Relaxed structures: I-42d CdSnP2(110) on F-43m InP(110)

1 cell of CdSnP2(110) on 2 of InP(110), with [1-11] along [1-1-2]; the film is strained by +1.8% and −0.4% in the plane and −0.7% along its normal. The learned potential PET-MAD placed the film on the substrate, for up to three pairs of terminations. DFT then relaxed up to 6 Å on each side of the interface, with the rest of the substrate held and the rest of the film rigid, and the same atoms of each slab alone.

The interface (11 Cd, 22 In, 44 P and 11 Sn atoms), relaxed in r2SCAN+rVV10:
88
Lattice="4.162 5.886 0 -4.162 5.886 0 0 0 57.6" pbc="T T F"
P -2.083 4.235 6.719
P 2.079 4.235 6.719
In -0.003 5.468 7.38
In -0.003 11.354 7.38
In -2.079 8.816 8.94
In 2.084 8.816 8.94
P 0.002 1.466 9.04
P 0.002 7.352 9.04
P -2.08 4.383 11.073
P 2.082 4.383 11.073
In 0.002 5.865 11.133
In 0.002 11.752 11.133
P 0 1.472 13.18
In -2.081 2.943 13.18
In 2.081 2.943 13.18
P 0 7.358 13.18
In 0 0 15.261
P -2.081 4.415 15.261
P 2.081 4.415 15.261
In 0 5.886 15.261
P 0 1.472 17.341
In -2.081 2.943 17.341
In 2.081 2.943 17.341
P 0 7.358 17.341
In 0 0 19.422
P -2.081 4.415 19.422
P 2.081 4.415 19.422
In 0 5.886 19.422
P 0 1.472 21.503
In -2.081 2.943 21.503
In 2.081 2.943 21.503
P 0 7.358 21.503
P -2.086 4.417 23.567
P 2.077 4.411 23.591
In -0.005 5.882 23.574
In 4.159 5.887 23.586
P 0.007 7.356 25.641
P -0.023 1.469 25.672
In -2.092 2.96 25.653
In -2.086 8.806 25.662
P -2.078 4.386 27.723
In -4.119 5.861 27.742
In -0.072 5.902 27.732
P 2.053 4.428 27.752
P 0.004 1.497 29.827
P -0.018 7.349 29.796
Sn -2.027 8.804 29.804
Cd 2.022 8.848 29.816
P 2.06 4.421 31.826
P -2.122 4.421 31.911
Cd -0.039 5.907 31.88
Sn 4.134 5.859 31.87
P -0.055 1.476 33.894
Cd 2.049 2.954 33.937
Sn 2.047 8.821 33.942
P -0.012 7.368 33.976
P -2.093 4.412 35.978
P 2.009 4.426 36.04
Sn -0.045 5.887 36.011
Cd 4.124 5.888 36.003
P -0.011 1.47 38.113
Sn 2.038 2.944 38.08
P -0.072 7.368 38.051
Cd 2.042 8.829 38.087
P 2.069 4.412 40.128
P -2.153 4.426 40.19
Cd -0.038 5.888 40.152
Sn 4.117 5.887 40.16
P -0.072 1.482 42.2
Cd 2.042 2.943 42.237
Sn 2.038 8.83 42.229
P -0.011 7.356 42.262
P -2.093 4.412 44.277
P 2.009 4.426 44.339
Sn -0.045 5.887 44.31
Cd 4.124 5.888 44.302
Cd 2.049 8.802 46.346
P -0.005 1.441 46.41
Sn 2.034 2.934 46.361
P -0.074 7.338 46.388
P 2.06 4.417 48.402
P -2.089 4.419 48.476
Sn -0.017 11.722 48.473
Cd -0.012 5.938 48.596
Cd -2.03 8.421 50.103
Sn 1.948 8.402 50.079
P -0.089 1.302 50.604
P 0.03 7.197 50.881

The strained slab of I-42d CdSnP2(110) alone (11 Cd, 22 P and 11 Sn atoms), relaxed in r2SCAN+rVV10:
44
Lattice="4.162 5.886 0 -4.162 5.886 0 0 0 34.56" pbc="T T F"
P -0.079 7.196 6.54
P 0.034 1.3 6.831
Cd 1.976 8.409 7.335
Sn -2 8.388 7.376
Cd -0.067 5.957 8.838
P -2.124 4.411 9.03
P 2.02 4.432 8.95
Sn 4.12 5.842 8.956
P -0.064 1.442 11.019
Cd 2.034 2.928 11.084
P -0.002 7.343 11.057
Sn 2.058 8.814 11.073
P -2.093 4.412 13.101
Sn -0.045 5.887 13.133
Cd 4.124 5.888 13.125
P 2.009 4.426 13.163
P -0.011 1.47 15.235
Sn 2.038 2.944 15.202
P -0.072 7.368 15.173
Cd 2.042 8.829 15.209
P 2.069 4.412 17.25
P -2.153 4.426 17.312
Cd -0.038 5.888 17.275
Sn 4.117 5.887 17.282
P -0.072 1.482 19.323
Cd 2.042 2.943 19.359
P -0.011 7.356 19.385
Sn 2.038 8.83 19.351
P -2.093 4.412 21.399
Sn -0.045 5.887 21.432
Cd 4.124 5.888 21.424
P 2.009 4.426 21.462
P -0.005 1.441 23.533
Sn 2.034 2.934 23.483
P -0.074 7.338 23.51
Cd 2.049 8.802 23.468
P 2.06 4.417 25.524
P -2.089 4.419 25.599
Sn -0.017 11.722 25.595
Cd -0.012 5.938 25.719
Cd -2.03 8.421 27.225
Sn 1.948 8.402 27.201
P -0.089 1.302 27.726
P 0.03 7.197 28.003
